Relaxed surfaces of KAl3Si2F18 (P-3m1)

Miller indices refer to the conventional cell with roughly a = 6.8 Å, c = 8.9 Å. A slab's termination, or an adsorbate's site, needn't be the most stable one. Unless it was free, the lattice is the bulk crystal's, which may come from another functional.

A (0001) slab (12 Al, 72 F, 4 K and 8 Si atoms), relaxed in r2SCAN:
96
Lattice="6.7262 0 0 0 11.6501 0 0 0 34.6509" pbc="T T F"
K 0 0.002 8.281
F 3.363 3.272 8.849
F 2.149 1.164 8.907
F 4.577 1.164 8.907
F 1.226 7.136 8.879
F 5.5 7.136 8.879
F 0 9.246 8.929
Si 3.363 1.926 9.7
Si 0 7.779 9.671
F 2.158 2.609 10.827
F 4.568 2.609 10.827
F 0 6.397 10.83
F 3.363 0.545 10.856
F 1.193 8.487 10.858
F 5.533 8.487 10.858
F 0 2.407 12.157
F 1.266 4.611 12.15
F 5.46 4.611 12.15
F 3.363 8.254 12.181
F 2.088 10.452 12.189
F 4.638 10.452 12.189
Al 0 5.831 12.537
Al 1.679 2.919 12.557
Al 5.047 2.919 12.557
Al 1.679 8.735 12.569
Al 5.047 8.735 12.569
Al 3.363 11.648 12.591
F 3.363 3.413 12.931
F 2.094 1.215 12.959
F 4.633 1.215 12.959
F 1.272 7.029 12.955
F 5.455 7.029 12.955
F 0 9.234 12.982
F 1.2 3.194 14.274
F 5.526 3.194 14.274
F 0 5.264 14.264
F 2.166 9.016 14.293
F 4.561 9.016 14.293
F 3.363 11.098 14.305
Si 0 3.898 15.43
Si 3.363 9.696 15.454
F 0 2.488 16.222
F 1.224 4.604 16.216
F 5.502 4.604 16.216
F 3.363 8.281 16.237
F 2.141 10.402 16.245
F 4.585 10.402 16.245
K 0 0.004 17.32
K 3.363 5.821 17.331
F 2.139 1.221 18.435
F 4.588 1.221 18.435
F 3.363 3.337 18.428
F 1.222 7.073 18.406
F 5.504 7.073 18.406
F 0 9.194 18.414
Si 3.363 1.927 19.221
Si 0 7.779 19.196
F 0 6.377 20.346
F 3.363 0.561 20.387
F 2.163 2.631 20.377
F 4.563 2.631 20.377
F 1.198 8.459 20.358
F 5.529 8.459 20.358
F 0 2.412 21.72
F 1.27 4.61 21.692
F 5.457 4.61 21.692
F 3.363 8.241 21.669
F 2.091 10.446 21.696
F 4.635 10.446 21.696
Al 1.684 2.906 22.093
Al 5.043 2.906 22.093
Al 0 5.827 22.059
Al 1.684 8.74 22.081
Al 5.042 8.74 22.081
Al 3.363 11.645 22.114
F 2.097 1.214 22.5
F 4.629 1.214 22.5
F 3.363 3.418 22.494
F 1.275 7.023 22.462
F 5.452 7.023 22.462
F 0 9.221 22.47
F 1.205 3.216 23.824
F 5.521 3.216 23.824
F 0 5.28 23.795
F 2.17 8.988 23.793
F 4.556 8.988 23.793
F 3.363 11.078 23.821
Si 0 3.899 24.951
Si 3.363 9.696 24.98
F 1.214 4.661 25.744
F 5.512 4.661 25.744
F 3.363 8.229 25.722
F 0 2.553 25.801
F 2.137 10.339 25.772
F 4.589 10.339 25.772
K 3.363 5.823 26.369

A (10-12) slab (9 Al, 54 F, 3 K and 6 Si atoms), relaxed in r2SCAN:
72
Lattice="6.7262 0 0 0 15.0612 0 0 0 26.6553" pbc="T T F"
F 0.391 13.648 7.199
F 0.057 10.115 7.938
F 3.457 6.2 8.37
F 3.17 14.374 8.484
Al 0.474 13.168 8.756
F 1.495 11.842 9.23
F 4.735 1.14 9.277
F 2.268 1.607 9.276
F 5.872 12.151 9.273
Si 3.327 0.481 9.498
Al 0.144 10.533 9.536
K 0.077 3.134 9.829
F 2.246 4.615 9.779
F 4.688 4.621 9.76
F 0.747 14.427 9.813
Si 3.465 5.703 9.879
F 1.398 9.366 10.097
F 5.537 9.447 10.117
F 2.268 6.956 10.329
F 4.667 6.977 10.311
F 3.299 15.014 10.968
F 0.154 11.18 11.326
Al 5.151 8.316 11.443
F 0.102 7.673 11.461
Al 1.789 8.294 11.457
F 3.468 8.924 11.47
F 3.485 5.372 11.659
F 0.104 1.797 12.068
F 5.638 9.601 12.644
F 1.314 9.578 12.658
F 4.748 7.233 12.843
F 2.199 7.221 12.851
Si 0.123 10.867 13.051
F 5.628 11.928 13.234
Al 3.482 6.05 13.328
F 1.356 11.907 13.261
K 3.461 13.58 13.328
F 1.356 0.193 13.395
F 5.628 0.171 13.421
Si 0.123 1.233 13.605
F 2.199 4.878 13.805
F 4.748 4.866 13.812
F 1.314 2.521 13.997
F 5.638 2.499 14.011
F 0.104 10.302 14.587
F 3.485 6.727 14.996
F 3.468 3.176 15.186
Al 1.789 3.805 15.198
Al 5.151 3.783 15.212
F 0.102 4.426 15.194
F 0.154 0.919 15.33
F 3.299 12.147 15.687
F 2.268 5.144 16.327
F 4.667 5.123 16.344
F 5.537 2.652 16.539
F 1.398 2.733 16.559
Si 3.465 6.397 16.776
K 0.077 8.965 16.827
F 0.747 12.734 16.842
F 2.246 7.484 16.877
F 4.688 7.478 16.895
Al 0.144 1.566 17.119
Si 3.327 11.618 17.157
F 1.495 0.257 17.425
F 2.268 10.492 17.379
F 4.735 10.959 17.379
F 5.872 15.01 17.383
Al 0.474 13.992 17.899
F 3.17 12.787 18.172
F 3.457 5.9 18.285
F 0.057 1.985 18.718
F 0.391 13.513 19.456
